Relaxed structures: Si0.75Ge0.25/Si0.9375Ge0.03125Sn0.03125 on Si0.75Ge0.25(001)

Each layer is strained to the substrate's lattice, and an alloy is one quasirandom cell.

Bulk Si0.9375Ge0.03125Sn0.03125, strained in its (001) plane (1 Ge, 30 Si and 1 Sn atoms), relaxed in r2SCAN+rVV10:
32
Lattice="7.7584 0 0 0 7.7584 0 0 0 10.9186" pbc="T T T"
Si 0 0.002 0.679
Si 0.004 3.877 0.685
Si 3.879 0.115 0.781
Si 3.876 3.765 0.788
Si 1.921 0.019 2.074
Si 5.838 0.019 2.075
Si 1.92 3.86 2.076
Si 5.838 3.86 2.076
Si 1.92 1.943 3.435
Si 5.838 1.939 3.44
Si 1.94 5.816 3.407
Si 5.818 5.819 3.413
Si 0.003 1.942 4.772
Si 3.875 1.943 4.774
Si 0.004 5.815 4.769
Si 3.876 5.815 4.772
Si 0.024 0.018 6.094
Si 3.856 0 6.121
Si 0.001 3.859 6.114
Si 3.879 3.879 6.141
Si 1.921 0.02 7.478
Ge 5.838 0.02 7.478
Si 1.921 3.861 7.479
Si 5.838 3.859 7.479
Si 1.825 5.819 8.771
Si 5.933 5.794 8.793
Si 1.937 1.941 8.874
Si 5.821 1.964 8.894
Si 0.003 1.943 10.241
Si 3.876 1.944 10.248
Si 0.004 5.815 10.235
Sn 3.874 5.815 10.242

A superlattice of the two layers (12 Ge, 83 Si and 1 Sn atoms), relaxed in r2SCAN:
96
Lattice="7.7584 0 0 0 7.7584 0 0 0 32.8068" pbc="T T T"
Si 3.848 3.885 0.635
Si 0.031 3.89 0.669
Si 0.002 7.749 0.702
Si 3.876 7.754 0.657
Si 5.802 0.011 2.025
Si 1.95 3.89 2.037
Ge 5.809 3.867 2.01
Si 1.956 7.749 2.037
Si 1.972 1.938 3.374
Si 5.785 1.92 3.39
Si 1.951 5.821 3.41
Ge 5.807 5.839 3.44
Ge 0 1.931 4.736
Si 3.876 1.955 4.766
Si 0.032 5.826 4.777
Si 3.846 5.802 4.809
Si 3.855 3.868 6.15
Ge 3.877 0.009 6.179
Ge 0.026 3.894 6.166
Ge 0.003 7.742 6.196
Si 1.968 3.852 7.55
Si 1.943 0.026 7.573
Ge 5.789 3.881 7.569
Si 5.815 7.757 7.592
Si 1.944 1.94 8.926
Ge 1.948 5.818 8.929
Si 5.816 1.92 8.954
Si 5.811 5.839 8.96
Si 0.011 1.938 10.287
Si 3.869 1.932 10.296
Si 3.896 5.827 10.323
Si 7.742 5.821 10.314
Si 0.024 3.871 11.642
Si 3.856 3.875 11.64
Si 0.006 0.009 11.66
Si 3.873 0.005 11.668
Si 5.819 0.027 13.004
Si 1.942 3.881 13.019
Ge 5.817 3.85 13.009
Si 1.939 7.757 13.027
Si 1.961 1.94 14.369
Si 5.797 1.912 14.398
Si 1.937 5.818 14.386
Ge 5.823 5.848 14.406
Ge 0.006 1.935 15.762
Si 3.873 1.933 15.753
Si 0.029 5.823 15.777
Si 3.851 5.823 15.763
Si 0.003 3.902 17.137
Si 3.877 3.881 17.102
Si 0.012 7.735 17.149
Si 3.868 7.755 17.115
Si 1.951 3.883 18.469
Si 5.808 3.889 18.47
Si 5.809 7.748 18.471
Si 1.95 7.753 18.492
Si 1.953 1.948 19.816
Si 5.805 1.939 19.809
Si 1.948 5.81 19.839
Si 5.811 5.818 19.841
Si 0.001 1.944 21.129
Si 3.878 1.945 21.19
Si 0.003 5.813 21.186
Si 3.876 5.813 21.205
Si 0.024 0.031 22.489
Si 3.856 0.003 22.541
Si -0.001 3.846 22.512
Si 3.881 3.875 22.564
Si 1.916 0.026 23.889
Ge 5.842 0.026 23.892
Si 1.916 3.855 23.89
Si 5.843 3.854 23.893
Si 1.822 5.819 25.182
Si 5.935 5.792 25.205
Si 1.936 1.941 25.293
Si 5.822 1.966 25.315
Si 0.003 1.945 26.661
Si 3.876 1.947 26.671
Si 0.004 5.814 26.651
Sn 3.874 5.813 26.662
Si 7.755 0.003 28.012
Si 0.005 3.876 28.025
Si 3.883 0.118 28.124
Si 3.874 3.762 28.14
Si 1.914 0.022 29.406
Si 5.844 0.024 29.421
Si 1.913 3.857 29.431
Si 5.845 3.856 29.424
Si 1.934 5.829 30.745
Si 1.905 1.93 30.788
Si 5.852 1.94 30.803
Si 5.824 5.82 30.752
Si 3.87 1.935 32.107
Si 0.004 5.827 32.118
Si 3.875 5.824 32.095
Si 0.009 1.932 32.172
